Relaxed surfaces of Sr4Ir2O9 (P321)

Miller indices refer to the conventional cell with roughly a = 9.6 Å, c = 8.2 Å. A slab's termination, or an adsorbate's site, needn't be the most stable one. Unless it was free, the lattice is the bulk crystal's, which may come from another functional.

A (0001) slab (12 Ir, 54 O and 24 Sr atoms, net moment 1.1 μB), relaxed in r2SCAN with the first 43 atoms held:
90
Lattice="9.6492 0 0 -4.8246 8.3565 0 0 0 30.6797" pbc="T T F"
Sr 6.501 0.121 12.045
O 4.139 1.255 11.959
Sr 1.678 2.666 12.045
O 6.493 2.957 11.959
O 3.842 4.145 11.959
Sr 6.294 5.57 12.045
O -0.753 1.482 12.344
O 3.917 6.964 12.344
O -3.165 8.267 12.344
Ir 4.825 2.785 13.21
O 0.626 4.053 13.88
O -1.627 5.788 13.88
O 1.002 6.872 13.88
Sr 3.39 0.06 14.088
Sr 7.902 2.906 14.088
Sr 3.181 5.391 14.088
O 5.784 1.426 14.242
O 3.168 2.635 14.242
O 5.522 4.296 14.242
Ir 0 5.571 14.838
O 1.68 0.062 15.842
O 8.755 1.423 15.842
O 4.039 6.871 15.842
Sr 1.503 2.744 16.09
Sr -3.2 5.683 16.09
Sr 1.697 8.286 16.09
O -0.985 4.306 16.159
O 1.588 5.351 16.159
O -0.603 7.057 16.159
Ir 0 0 16.776
Ir 0 5.571 17.489
O 5.74 1.463 17.858
O 3.221 2.654 17.858
O 5.512 4.24 17.858
Sr 3.158 0.026 18.127
Sr 8.047 2.722 18.127
Sr 3.268 5.608 18.127
O 8.173 0.009 18.163
O 0.746 1.274 18.163
O 5.555 7.073 18.163
O 0.636 4.088 18.44
O -1.602 5.762 18.44
O 0.966 6.863 18.44
O 1.637 0.102 7.766
O 8.742 1.366 7.766
O 4.095 6.888 7.766
Sr 1.283 2.958 8.151
O -0.934 4.279 8.199
O 1.586 5.408 8.199
Sr -2.904 5.766 8.151
O -0.652 7.026 8.199
Sr 1.621 7.988 8.151
Ir 0 0 8.623
Ir 0 5.571 9.316
O 5.71 1.452 9.676
O 3.227 2.685 9.676
O 5.536 4.219 9.676
Sr 3.209 0.047 9.986
O 0.744 1.291 10.044
Sr 8.004 2.755 9.986
Sr 3.261 5.554 9.986
O -4.079 7.067 10.044
O 3.335 8.355 10.044
O 0.65 4.094 10.355
O -1.604 5.746 10.355
O 0.954 6.873 10.355
Ir 4.825 2.785 10.71
Ir 0 0 11.425
Ir 4.825 2.785 18.846
Ir 0 0 19.573
O 4.096 1.225 20.075
O 6.541 2.935 20.075
O 3.837 4.197 20.075
Sr 6.515 0.107 20.161
Sr 1.66 2.661 20.161
Sr 6.299 5.588 20.161
O -0.784 1.44 20.568
O 3.969 6.958 20.568
O -3.186 8.315 20.568
Ir 4.825 2.785 21.271
O 0.344 3.812 22.12
Ir 0 5.571 22.118
O -1.696 6.152 22.12
O 1.352 6.749 22.12
Sr 3.398 0.33 22.251
O 5.708 1.358 22.294
O 3.147 2.734 22.294
Sr 7.664 2.778 22.251
O 5.619 4.264 22.294
Sr 3.411 5.249 22.251

A (0001) slab (12 Ir, 54 O and 24 Sr atoms, net moment 1.6 μB), relaxed in r2SCAN with the first 44 atoms held:
90
Lattice="9.6492 0 0 -4.8246 8.3565 0 0 0 30.8166" pbc="T T F"
Ir 0 5.571 11.978
O 5.74 1.463 12.348
O 3.221 2.654 12.348
O 5.512 4.24 12.348
Sr 3.158 0.026 12.617
Sr 8.047 2.722 12.617
Sr 3.268 5.608 12.617
O 8.173 0.009 12.652
O 0.746 1.274 12.652
O 5.555 7.073 12.652
O 0.636 4.088 12.93
O -1.602 5.762 12.93
O 0.966 6.863 12.93
Ir 4.825 2.785 13.357
Ir 0 0 14.044
O 4.139 1.255 14.591
O 6.493 2.957 14.591
O 3.842 4.145 14.591
Sr 6.501 0.121 14.676
Sr 1.678 2.666 14.676
Sr 6.294 5.57 14.676
O -0.753 1.482 14.975
O 3.917 6.964 14.975
O -3.165 8.267 14.975
Ir 4.825 2.785 15.842
O 0.626 4.053 16.511
O -1.627 5.788 16.511
O 1.002 6.872 16.511
Sr 3.39 0.06 16.72
Sr 7.902 2.906 16.72
Sr 3.181 5.391 16.72
O 5.784 1.426 16.873
O 3.168 2.635 16.873
O 5.522 4.296 16.873
Ir 0 5.571 17.469
O 1.68 0.062 18.473
O 8.755 1.423 18.473
O 4.039 6.871 18.473
Sr 1.503 2.744 18.721
Sr -3.2 5.683 18.721
Sr 1.697 8.286 18.721
O -0.985 4.306 18.79
O 1.588 5.351 18.79
O -0.603 7.057 18.79
O 0.789 4.09 8.514
O -1.677 5.628 8.514
O 0.888 6.995 8.514
Sr -1.411 3.11 8.557
Sr 2.837 5.579 8.557
Sr -1.425 8.024 8.557
O 6.179 1.611 8.675
O 3.131 2.2 8.675
Ir 4.825 2.785 8.675
O 5.164 4.545 8.675
Ir 0 5.571 9.54
O 1.645 0.032 10.242
O 8.799 1.409 10.242
O 4.03 6.915 10.242
Sr 1.481 2.758 10.643
Sr -3.177 5.695 10.643
Sr 1.696 8.26 10.643
O -1.005 4.183 10.734
O 1.705 5.395 10.734
O -0.7 7.136 10.734
Ir 0 0 11.241
Ir 0 0 19.395
Ir 0 5.571 20.133
O 5.773 1.48 20.43
O 3.22 2.616 20.43
O 5.481 4.26 20.43
O 8.157 0.013 20.772
O 0.757 1.286 20.772
Sr -1.564 2.779 20.776
Sr 3.2 5.613 20.776
O 5.56 7.057 20.772
Sr -1.636 8.321 20.776
O 0.696 4.122 21.123
O -1.603 5.692 21.123
O 0.907 6.898 21.123
Ir 4.825 2.785 21.469
Ir 0 0 22.19
O 4.172 1.327 22.58
O 6.414 2.949 22.58
O 3.888 4.08 22.58
Sr 6.459 0.382 22.657
Sr 1.926 2.572 22.657
Sr 6.089 5.403 22.657
O -0.727 1.477 23.043
O 3.909 6.988 23.043
O -3.182 8.248 23.043

A (11-20) slab (18 Ir, 81 O and 36 Sr atoms, net moment 6.5 μB), relaxed in r2SCAN with the first 45 atoms held:
135
Lattice="8.1417 0 0 0 16.713 0 0 0 28.493" pbc="T T F"
Sr 0.015 5.45 12.525
O 7.948 2.569 12.644
Sr 0.015 11.322 12.628
O 0.168 14.078 12.615
Sr 4.053 16.687 12.605
O 4.367 2.595 12.669
Sr 4.053 5.634 12.67
Sr 4.053 11.105 12.715
O 3.784 14.059 12.668
O 4.089 8.347 12.795
Sr 0.015 16.653 12.837
O 2.086 4.051 13.287
O 6.028 12.568 13.288
O 1.768 6.933 13.378
O 6.412 9.749 13.364
O 6.412 6.874 13.519
O 1.768 9.842 13.486
O 6.028 15.458 13.586
O 2.086 1.3 13.668
Ir 0.764 2.785 14.272
Ir 3.415 2.785 14.272
Ir 2.702 8.356 14.272
Ir 5.48 8.356 14.272
Ir 4.794 13.927 14.272
Ir 7.279 13.927 14.272
O 4.367 4.269 14.908
O 7.948 4.303 14.897
O 4.089 7.083 15.018
O 4.089 9.64 15.002
O 0.168 12.417 14.969
O 3.784 12.473 14.959
O 4.367 1.493 15.238
O 3.784 15.25 15.187
O 0.168 15.287 15.23
O 7.948 1.484 15.273
Sr 6.113 11.143 15.741
Sr 2.016 5.612 15.774
O 2.086 3.006 15.86
Sr 6.113 5.691 15.95
O 6.412 8.446 15.932
Sr 2.016 11.03 15.897
O 6.028 13.756 15.94
Sr 6.113 16.592 15.948
Sr 2.016 0.071 15.968
O 1.768 8.294 15.951
O 4.301 10.916 7.746
O 4.068 0.019 7.853
O 0.249 5.723 7.944
O 3.791 5.779 7.869
O 7.949 10.96 7.865
Sr 0.036 3.06 8.024
Sr 0.002 13.751 8.019
Sr 4.133 2.701 8.085
Sr 3.983 14.08 8.072
Sr 4.066 8.333 8.215
Sr 0.044 8.275 8.296
O 6.461 1.378 8.569
O 1.863 1.708 8.645
O 6.047 4.189 8.57
O 2.09 12.502 8.586
O 6.283 15.023 8.619
O 1.695 15.345 8.604
O 6.087 7.17 8.769
O 2.067 9.575 8.855
Ir 2.681 0.06 9.339
Ir 5.487 16.676 9.317
Ir 4.78 5.585 9.403
Ir 0.764 11.127 9.426
Ir 3.448 11.139 9.352
Ir 7.295 5.582 9.458
O 4.409 12.609 10.042
O 4.135 1.281 10.095
O 3.779 4.113 10.117
O 4.036 15.446 10.099
O 0.14 4.049 10.218
O 7.957 12.646 10.165
O 3.79 6.95 10.344
O 4.426 9.826 10.32
O 0.163 6.961 10.445
O 7.946 9.802 10.451
Sr 6.116 2.75 10.983
O 2.131 11.301 10.971
Sr 2.026 13.964 11.014
O 6.407 16.674 11.021
O 1.787 0.042 11.07
Sr 2.041 2.668 11.119
O 6.004 5.386 11.08
Sr 6.128 8.258 11.191
Sr 2.011 8.463 11.218
Sr 6.095 14.051 11.158
Sr 0.027 13.799 17.311
Sr 8.118 2.926 17.381
O 0.185 5.692 17.435
Sr 4.069 8.363 17.369
Sr 4.055 14.004 17.436
Sr 4.057 2.701 17.49
O 7.945 10.987 17.454
O 3.72 5.753 17.55
Sr 0.007 8.354 17.596
O 4.424 10.925 17.561
O 4.073 0.005 17.67
O 6.329 1.469 18.203
O 6.002 4.341 18.213
O 2.132 12.366 18.192
O 1.815 15.255 18.188
O 1.783 1.495 18.278
O 6.375 15.25 18.294
O 6.048 7.078 18.476
O 2.089 9.63 18.491
Ir 0.756 11.125 19.14
Ir 5.44 0.017 19.187
Ir 4.686 5.641 19.185
Ir 7.379 5.589 19.15
Ir 3.446 11.074 19.178
Ir 2.705 16.708 19.179
O 8.021 12.767 19.726
O 0.111 3.938 19.756
O 3.758 4.102 19.801
O 4.37 12.614 19.783
O 4.057 1.383 19.89
O 4.079 15.343 19.888
O 0.251 6.941 19.999
O 7.899 9.771 20.011
O 3.783 6.995 20.107
O 4.348 9.725 20.121
Sr 5.996 2.896 20.332
Sr 2.135 13.827 20.297
Sr 1.979 2.677 20.428
Sr 6.154 14.036 20.398
Sr 6.118 8.172 20.627
Sr 2.022 8.554 20.641
O 6.421 0.089 20.728
O 6.046 5.48 20.698
O 2.083 11.249 20.688
O 1.707 16.658 20.71
